Relaxed structures: I4/mcm V5Si3(101) on Pm-3m NdCd(111)

2 cells of V5Si3(101) on 4 of NdCd(111), with [010] along [1-21]; the film is strained by +3.5% and +0.2% in the plane and −1.2% along its normal. The learned potential PET-MAD placed the film on the substrate, for up to three pairs of terminations. DFT then relaxed up to 6 Å on each side of the interface, with the rest of the substrate held and the rest of the film rigid, and the same atoms of each slab alone.

The interface (24 Cd, 24 Nd, 36 Si and 60 V atoms), relaxed in r2SCAN+rVV10:
144
Lattice="0 9.3636 0 -10.8122 0 0 0 0 38.4" pbc="T T F"
Nd -8.118 4.669 6.67
Nd -2.712 4.669 6.67
Nd -5.415 9.351 6.67
Nd -0.009 9.351 6.67
Cd -5.414 3.112 7.756
Cd -0.008 3.112 7.756
Cd -8.117 7.794 7.756
Cd -2.711 7.794 7.756
Nd -8.116 1.553 8.834
Nd -2.71 1.553 8.834
Nd -5.413 6.235 8.834
Nd -0.007 6.235 8.834
Cd -8.112 4.681 9.933
Cd -2.706 4.681 9.933
Cd -5.409 9.363 9.933
Cd -0.003 9.363 9.933
Nd -5.409 3.118 11.148
Nd -0.003 3.118 11.148
Nd -8.112 7.8 11.148
Nd -2.705 7.8 11.148
Cd -8.109 1.561 12.307
Cd -2.703 1.561 12.307
Cd -5.406 6.242 12.307
Cd 0 6.242 12.307
Nd -5.406 0 13.411
Nd 0 0 13.411
Nd -8.109 4.682 13.411
Nd -2.703 4.682 13.411
Cd -10.637 3.185 14.404
Cd -2.888 7.924 14.505
Cd -8.305 7.731 14.614
Cd -5.197 3.058 14.7
Nd -0.567 6.103 15.607
Nd -7.943 1.537 15.715
Nd -2.093 1.456 15.752
Nd -5.557 6.302 15.754
Cd -4.854 0.125 16.462
Cd -8.78 4.624 16.455
Cd -3.187 4.312 16.621
Cd -10.25 8.87 16.688
Cd -9.504 6.595 18.415
Cd -3.873 2.022 18.461
Cd -9.414 1.259 18.708
Nd -1.946 8.247 18.739
Cd -4.244 5.788 18.752
Nd -7.04 3.747 18.862
Nd -0.87 4.015 18.944
Nd -6.496 8.676 19.019
V -9.927 8.479 20.619
Si -5.831 1.685 20.828
V -4.491 3.783 20.764
Si -0.448 6.38 20.8
Si -9.339 3.245 20.865
Si -3.981 7.917 20.898
V -0.323 1.418 20.98
V -5.752 6.104 21.026
V -3.339 0.991 21.069
V -8.758 5.693 21.063
V -8.295 0.972 21.302
V -2.884 5.647 21.313
Si -2.249 3.159 21.413
Si -7.735 7.863 21.498
V -1.604 8.449 21.832
V -7 3.764 21.874
V -0.277 4.282 22.378
V -5.705 8.957 22.409
Si -10.358 0.065 22.906
V -9.838 6.983 22.94
V -4.43 2.291 22.953
Si -4.982 4.755 22.97
V -1.465 1.589 23.09
Si -6.854 1.663 23.117
V -6.889 6.286 23.114
Si -1.44 6.352 23.105
V -9.372 2.31 23.254
V -3.967 6.995 23.265
Si -3.463 0.074 23.501
Si -8.877 4.762 23.5
V -2.661 4.24 23.753
V -8.064 8.926 23.823
V -6.831 3.738 24.526
V -1.412 8.416 24.513
Si -0.62 3.192 24.83
Si -6.02 7.873 24.848
V -5.513 0.931 25.112
V -0.106 5.613 25.102
Si -7.992 1.622 25.196
V -2.561 1.645 25.213
V -7.972 6.329 25.222
Si -2.58 6.292 25.187
V -10.483 0.946 25.326
V -5.077 5.63 25.343
Si -4.524 3.183 25.485
Si -9.937 7.863 25.492
V -9.194 3.746 25.936
V -3.788 8.428 25.936
V -2.493 4.218 26.562
V -7.899 8.9 26.562
Si -1.714 0.086 26.95
Si -7.12 4.768 26.95
V -6.604 2.332 27.125
V -1.198 7.013 27.125
V -3.703 1.604 27.272
Si -9.118 1.665 27.268
V -9.109 6.285 27.272
Si -3.712 6.346 27.268
V -0.766 2.347 27.367
V -6.172 7.029 27.367
Si -5.654 0.078 27.64
Si -0.248 4.76 27.64
V -4.864 4.216 27.945
V -10.27 8.898 27.945
V -9.015 3.709 28.695
V -3.609 8.391 28.695
Si -2.793 3.189 28.96
Si -8.199 7.871 28.96
V -7.718 0.948 29.145
V -2.312 5.63 29.145
Si -10.247 1.615 29.343
Si -4.841 6.297 29.343
V -4.784 1.65 29.425
V -10.191 6.332 29.425
V -1.84 0.94 29.519
Si -6.694 3.178 29.498
V -7.246 5.622 29.519
Si -1.288 7.86 29.498
V -0.57 3.708 30.141
V -5.976 8.39 30.141
V -4.685 4.199 30.635
V -10.091 8.881 30.635
V -8.684 2.333 31.044
V -3.278 7.015 31.044
Si -3.965 0.097 31.18
Si -9.371 4.779 31.18
V -2.826 2.289 31.319
V -8.233 6.971 31.319
V -6.016 1.763 31.388
V -0.61 6.445 31.388
Si -7.815 0.068 31.562
Si -0.398 1.644 31.589
Si -2.409 4.75 31.562
Si -5.804 6.326 31.589
V -7.05 4.212 31.697
V -1.643 8.894 31.697

The strained slab of I4/mcm V5Si3(101) alone (36 Si and 60 V atoms), relaxed in r2SCAN+rVV10:
96
Lattice="0 9.3636 0 -10.8122 0 0 0 0 24" pbc="T T F"
Si -5.864 1.659 6.597
V -4.6 3.755 6.562
Si -0.458 6.34 6.597
V -10.006 8.437 6.562
Si -9.269 3.282 6.668
Si -3.862 7.964 6.668
V -0.2 1.524 6.839
V -5.606 6.206 6.839
V -3.438 1.069 6.923
V -8.844 5.75 6.923
Si -2.266 3.237 7.035
Si -7.672 7.919 7.035
V -8.403 1.01 7.132
V -2.997 5.692 7.132
V -6.979 3.757 7.597
V -1.573 8.439 7.597
V -0.293 4.283 8.066
V -5.699 8.965 8.066
Si -10.416 0.077 8.746
V -4.436 2.31 8.724
Si -5.01 4.759 8.746
V -9.842 6.992 8.724
V -1.52 1.617 8.778
V -6.926 6.298 8.778
Si -6.84 1.662 8.864
Si -1.434 6.344 8.864
V -9.367 2.287 9.035
V -3.961 6.969 9.035
Si -3.491 0.062 9.272
Si -8.897 4.744 9.272
V -2.671 4.247 9.505
V -8.077 8.929 9.505
V -6.834 3.721 10.291
V -1.428 8.403 10.291
Si -0.625 3.187 10.564
Si -6.031 7.869 10.564
V -5.529 0.925 10.876
Si -7.994 1.599 10.946
V -0.122 5.607 10.876
Si -2.588 6.281 10.946
V -2.559 1.65 10.969
V -7.965 6.332 10.969
V -10.496 0.94 11.102
V -5.09 5.622 11.102
Si -4.528 3.172 11.25
Si -9.934 7.854 11.25
V -9.197 3.74 11.691
V -3.791 8.422 11.691
V -2.497 4.212 12.318
V -7.903 8.894 12.318
Si -1.718 0.08 12.705
Si -7.124 4.762 12.705
V -6.607 2.326 12.881
V -1.201 7.008 12.881
V -3.706 1.598 13.028
Si -9.122 1.659 13.023
V -9.113 6.279 13.028
Si -3.716 6.341 13.023
V -0.769 2.341 13.123
V -6.175 7.023 13.123
Si -5.658 0.072 13.396
Si -0.251 4.754 13.396
V -4.868 4.21 13.701
V -10.274 8.892 13.701
V -9.019 3.703 14.451
V -3.613 8.385 14.451
Si -2.796 3.183 14.715
Si -8.202 7.865 14.715
V -7.721 0.943 14.9
V -2.315 5.624 14.9
Si -10.251 1.609 15.099
Si -4.845 6.291 15.099
V -4.788 1.644 15.18
V -10.194 6.326 15.18
V -1.844 0.934 15.274
Si -6.698 3.172 15.254
V -7.25 5.616 15.274
Si -1.292 7.854 15.254
V -0.574 3.702 15.896
V -5.98 8.384 15.896
V -4.688 4.193 16.39
V -10.095 8.875 16.39
V -8.688 2.327 16.799
V -3.282 7.009 16.799
Si -3.968 0.091 16.935
Si -9.374 4.773 16.935
V -6.02 1.757 17.143
V -2.83 2.283 17.074
V -0.614 6.439 17.143
V -8.236 6.965 17.074
Si -7.819 0.062 17.318
Si -0.402 1.638 17.344
Si -2.413 4.744 17.318
Si -5.808 6.32 17.344
V -7.053 4.206 17.453
V -1.647 8.888 17.453

The interface (24 Cd, 24 Nd, 36 Si and 60 V atoms), relaxed in r2SCAN+rVV10:
144
Lattice="0 9.3636 0 -10.8122 0 0 0 0 38.4" pbc="T T F"
Cd -5.41 3.111 6.909
Cd -0.004 3.111 6.909
Cd -8.113 7.793 6.909
Cd -2.707 7.793 6.909
Nd -8.116 1.55 7.739
Nd -2.709 1.55 7.739
Nd -5.412 6.232 7.739
Nd -0.006 6.232 7.739
Cd -8.118 4.673 8.686
Cd -2.712 4.673 8.686
Cd -5.415 9.355 8.686
Cd -0.009 9.355 8.686
Nd -5.411 3.118 10.085
Nd -0.005 3.118 10.085
Nd -8.114 7.8 10.085
Nd -2.708 7.8 10.085
Cd -8.11 1.562 11.102
Cd -2.704 1.562 11.102
Cd -5.407 6.244 11.102
Cd -0.001 6.244 11.102
Nd -5.406 0 12.339
Nd 0 0 12.339
Nd -8.109 4.682 12.339
Nd -2.703 4.682 12.339
Cd -5.406 3.121 13.442
Cd 0 3.121 13.442
Cd -8.109 7.803 13.442
Cd -2.703 7.803 13.442
Nd -5.422 6.27 14.411
Nd -2.654 1.503 14.572
Nd -8.136 1.504 14.695
Nd 0.001 6.274 14.652
Cd -8.174 4.656 15.414
Cd -5.359 0.152 15.598
Cd -2.701 4.507 15.579
Cd -0.042 9.335 15.833
Nd -2.82 7.518 16.389
Nd -5.489 3.442 16.714
Nd -7.764 7.612 16.743
Nd -0.05 3.148 16.813
Cd -10.488 7.307 18.091
Cd -9.358 0.926 18.245
Cd -3.064 2.559 18.173
Cd -5.063 6.442 18.229
Nd -6.259 0.485 18.739
Nd -7.982 4.511 18.7
Nd -2.242 9.177 18.777
Nd -1.705 5.139 18.879
V -5.137 4.677 20.325
V -10.45 9.279 20.523
V -0.876 2.282 20.645
Si -6.461 2.644 20.613
Si -10.052 4.173 20.655
V -6.262 7.013 20.707
Si -1.038 7.267 20.707
V -3.972 1.938 20.789
V -9.359 6.635 20.833
Si -4.478 8.848 20.797
V -8.919 1.897 21.014
V -3.528 6.569 21.041
Si -8.155 8.769 21.04
Si -2.957 4.105 21.289
V -7.644 4.675 21.634
V -2.166 9.336 21.689
V -6.296 0.513 22.163
V -0.913 5.175 22.194
Si -5.557 5.64 22.646
Si -0.151 0.992 22.682
V -5.032 3.196 22.744
V -2.08 2.488 22.825
V -7.487 7.183 22.816
V -10.469 7.87 22.768
Si -7.472 2.566 22.861
Si -2.083 7.219 22.906
V -9.983 3.227 23.026
V -4.58 7.869 23.071
Si -4.062 0.968 23.239
Si -9.481 5.664 23.264
V -8.67 0.446 23.482
V -3.285 5.127 23.625
V -7.428 4.628 24.267
V -2.013 9.313 24.278
Si -1.226 4.073 24.6
Si -6.642 8.761 24.589
V -6.121 1.821 24.857
Si -8.596 2.497 24.945
V -0.709 6.508 24.885
V -3.171 2.535 24.97
V -8.576 7.222 24.972
Si -3.189 7.198 24.979
V -0.271 1.841 25.088
V -5.685 6.516 25.087
Si -5.142 4.068 25.266
Si -10.536 8.761 25.265
V -9.803 4.636 25.699
V -4.397 9.318 25.699
V -8.508 0.427 26.325
V -3.102 5.109 26.325
Si -2.323 0.976 26.713
Si -7.729 5.658 26.713
V -7.213 3.222 26.888
V -1.807 7.904 26.888
V -4.312 2.494 27.035
Si -9.727 2.555 27.03
V -9.718 7.176 27.035
Si -4.321 7.237 27.03
V -1.375 3.237 27.13
V -6.781 7.919 27.13
Si -6.263 0.969 27.403
Si -0.857 5.65 27.403
V -0.067 0.424 27.708
V -5.473 5.106 27.708
V -9.624 4.599 28.458
V -4.218 9.281 28.458
Si -3.402 4.08 28.723
Si -8.808 8.761 28.723
V -8.327 1.839 28.907
V -2.921 6.521 28.907
Si -0.044 2.506 29.106
Si -5.451 7.187 29.106
V -5.394 2.541 29.188
V -10.8 7.223 29.188
V -2.449 1.83 29.281
Si -7.303 4.069 29.261
V -7.855 6.512 29.281
Si -1.897 8.75 29.261
V -1.179 4.599 29.904
V -6.585 9.28 29.904
V -10.7 0.407 30.397
V -5.294 5.089 30.397
V -9.293 3.224 30.806
V -3.887 7.906 30.806
Si -4.574 0.987 30.942
Si -9.98 5.669 30.942
V -3.436 3.179 31.082
V -8.842 7.861 31.082
V -6.626 2.653 31.15
V -1.22 7.335 31.15
Si -8.424 0.959 31.325
Si -3.018 5.64 31.325
Si -1.007 2.535 31.352
Si -6.413 7.216 31.352
V -2.253 0.421 31.46
V -7.659 5.103 31.46

The interface (24 Cd, 24 Nd, 36 Si and 60 V atoms), relaxed in r2SCAN+rVV10:
144
Lattice="0 9.3636 0 -10.8122 0 0 0 0 38.4" pbc="T T F"
Cd -5.41 3.111 6.676
Cd -0.004 3.111 6.676
Cd -8.113 7.793 6.676
Cd -2.707 7.793 6.676
Nd -8.116 1.55 7.505
Nd -2.709 1.55 7.505
Nd -5.412 6.232 7.505
Nd -0.006 6.232 7.505
Cd -8.118 4.673 8.452
Cd -2.712 4.673 8.452
Cd -5.415 9.355 8.452
Cd -0.009 9.355 8.452
Nd -5.411 3.118 9.851
Nd -0.005 3.118 9.851
Nd -8.114 7.8 9.851
Nd -2.708 7.8 9.851
Cd -8.11 1.562 10.868
Cd -2.704 1.562 10.868
Cd -5.407 6.244 10.868
Cd -0.001 6.244 10.868
Nd -5.406 0 12.105
Nd 0 0 12.105
Nd -8.109 4.682 12.105
Nd -2.703 4.682 12.105
Cd -5.406 3.121 13.209
Cd 0 3.121 13.209
Cd -8.109 7.803 13.209
Cd -2.703 7.803 13.209
Nd -10.781 6.156 14.102
Nd -2.773 1.628 14.32
Nd -8.063 1.595 14.403
Nd -5.36 6.19 14.386
Cd -0.067 9.197 15.158
Cd -5.472 0.098 15.315
Cd -8.034 4.708 15.341
Cd -2.656 4.655 15.527
Nd -10.602 2.889 16.421
Nd -2.831 7.901 16.517
Nd -8.045 7.8 16.578
Cd -0.363 6.321 17.067
Cd -2.485 1.903 17.479
Nd -5.615 3.419 17.69
Cd -5.405 6.432 17.764
Cd -7.883 1.391 17.916
Nd -10.661 9.228 18.303
Nd -4.753 0.126 18.476
Nd -9.066 4.95 18.474
Nd -2.528 4.723 18.862
Si -3.863 2.41 20.125
Si -2.065 8.683 20.078
Si -9.036 7.321 20.163
V -1.322 1.743 20.311
V -9.099 2.345 20.258
Si -7.218 4.002 20.302
V -6.659 6.38 20.311
V -3.935 7.048 20.271
V -0.732 6.572 20.466
V -6.327 1.742 20.596
Si -0.305 4.038 20.658
Si -5.965 8.654 20.866
V -4.975 4.523 21.116
V -10.553 9.233 21.17
V -3.758 0.315 21.673
V -9.084 5.084 21.686
Si -2.859 5.539 21.957
Si -8.353 0.809 22.073
V -2.379 3.102 22.172
V -10.267 2.394 22.308
Si -4.827 2.433 22.371
Si -10.221 7.141 22.364
V -4.829 7.06 22.364
V -7.784 7.73 22.356
V -1.95 7.769 22.491
V -7.355 3.029 22.556
Si -6.819 5.498 22.748
Si -1.502 0.876 22.773
V -6.073 0.348 23.134
V -0.63 5.034 23.06
V -4.745 4.516 23.744
V -10.213 9.215 23.758
Si -9.409 3.954 24.09
Si -4.001 8.646 24.118
V -3.489 1.719 24.362
V -8.895 6.39 24.356
Si -0.552 7.092 24.447
Si -5.939 2.421 24.47
V -0.543 2.434 24.458
V -5.968 7.111 24.465
V -8.433 1.723 24.574
V -3.018 6.399 24.556
Si -2.493 3.963 24.741
Si -7.938 8.646 24.795
V -7.17 4.521 25.183
V -1.764 9.202 25.183
V -5.876 0.311 25.81
V -0.47 4.993 25.81
Si -10.503 0.861 26.197
Si -5.097 5.542 26.197
V -4.593 3.107 26.427
V -9.999 7.788 26.427
Si -7.067 2.416 26.533
V -1.662 2.394 26.531
V -7.068 7.076 26.531
Si -1.661 7.098 26.533
V -9.544 3.114 26.61
V -4.138 7.795 26.61
Si -3.623 0.857 26.88
Si -9.029 5.539 26.88
V -8.257 0.312 27.206
V -2.851 4.994 27.206
V -6.974 4.501 27.926
V -1.567 9.183 27.926
Si -0.766 3.974 28.196
Si -6.173 8.656 28.196
V -5.716 1.732 28.45
V -0.31 6.414 28.45
Si -8.216 2.404 28.604
V -2.766 2.463 28.63
V -8.172 7.144 28.63
Si -2.81 7.085 28.604
V -10.615 1.727 28.767
Si -4.686 3.956 28.793
V -5.209 6.409 28.767
Si -10.092 8.638 28.793
V -9.365 4.514 29.395
V -3.959 9.196 29.395
V -8.058 0.28 29.875
V -2.652 4.961 29.875
V -6.741 3.196 30.339
V -1.335 7.878 30.339
Si -1.92 0.982 30.385
Si -7.326 5.664 30.385
V -0.739 3.167 30.592
V -6.145 7.849 30.592
V -3.988 2.498 30.662
V -9.394 7.18 30.662
Si -9.157 2.348 30.901
Si -3.751 7.03 30.901
V -10.464 0.284 30.983
Si -5.857 0.928 30.994
V -5.059 4.965 30.983
Si -0.451 5.61 30.994
V -9.139 4.618 31.666
V -3.733 9.3 31.666

The strained slab of I4/mcm V5Si3(101) alone (36 Si and 60 V atoms), relaxed in r2SCAN+rVV10:
96
Lattice="0 9.3636 0 -10.8122 0 0 0 0 25.6" pbc="T T F"
Si -7.185 4.079 7.042
Si -1.779 8.76 7.042
Si -3.798 2.499 7.092
Si -9.204 7.181 7.092
V -1.399 1.82 7.311
V -9.048 2.545 7.291
V -6.805 6.501 7.311
V -3.642 7.227 7.291
V -6.296 1.839 7.518
V -0.89 6.521 7.518
Si -0.373 4.026 7.605
Si -5.779 8.708 7.605
V -4.973 4.536 8.05
V -10.379 9.217 8.05
V -3.668 0.347 8.459
V -9.074 5.029 8.459
Si -8.301 0.841 8.997
Si -2.895 5.523 8.997
V -2.324 3.087 9.144
V -7.73 7.769 9.144
V -10.237 2.395 9.204
V -4.831 7.077 9.204
Si -4.765 2.426 9.278
Si -10.171 7.108 9.278
V -7.282 3.047 9.389
V -1.876 7.729 9.389
Si -1.443 0.839 9.67
Si -6.849 5.52 9.67
V -6.027 0.353 9.981
V -0.621 5.035 9.981
V -4.752 4.519 10.648
V -10.158 9.201 10.648
Si -9.374 3.974 10.981
Si -3.968 8.656 10.981
V -3.461 1.718 11.274
V -8.867 6.399 11.274
Si -5.927 2.415 11.355
V -0.51 2.442 11.362
V -5.916 7.124 11.362
Si -0.521 7.097 11.355
V -8.42 1.733 11.481
V -3.014 6.415 11.48
Si -2.485 3.967 11.66
Si -7.891 8.649 11.66
V -7.146 4.525 12.081
V -1.74 9.206 12.081
V -5.851 0.316 12.707
V -0.445 4.997 12.707
Si -10.479 0.865 13.095
Si -5.072 5.546 13.095
V -4.569 3.111 13.324
V -9.975 7.792 13.324
Si -7.043 2.421 13.43
V -1.637 2.398 13.428
V -7.043 7.08 13.428
Si -1.636 7.102 13.43
V -9.52 3.118 13.507
V -4.114 7.8 13.507
Si -3.599 0.861 13.777
Si -9.005 5.543 13.777
V -8.233 0.317 14.103
V -2.826 4.998 14.103
V -6.949 4.505 14.823
V -1.543 9.187 14.823
Si -0.742 3.978 15.093
Si -6.148 8.66 15.093
V -5.691 1.736 15.347
V -0.285 6.418 15.347
Si -8.192 2.408 15.501
V -2.742 2.467 15.527
V -8.148 7.149 15.527
Si -2.786 7.089 15.501
V -10.59 1.731 15.665
Si -4.662 3.961 15.691
V -5.184 6.413 15.665
Si -10.068 8.642 15.691
V -9.341 4.518 16.293
V -3.935 9.2 16.293
V -8.034 0.284 16.773
V -2.628 4.965 16.773
V -6.717 3.2 17.237
V -1.31 7.882 17.237
Si -1.896 0.986 17.282
Si -7.302 5.668 17.282
V -0.715 3.171 17.489
V -6.121 7.853 17.489
V -3.964 2.502 17.559
V -9.37 7.184 17.559
Si -9.133 2.352 17.798
Si -3.727 7.034 17.798
V -10.44 0.288 17.88
Si -5.832 0.932 17.891
V -5.034 4.97 17.88
Si -0.426 5.614 17.891
V -9.115 4.622 18.564
V -3.709 9.304 18.564
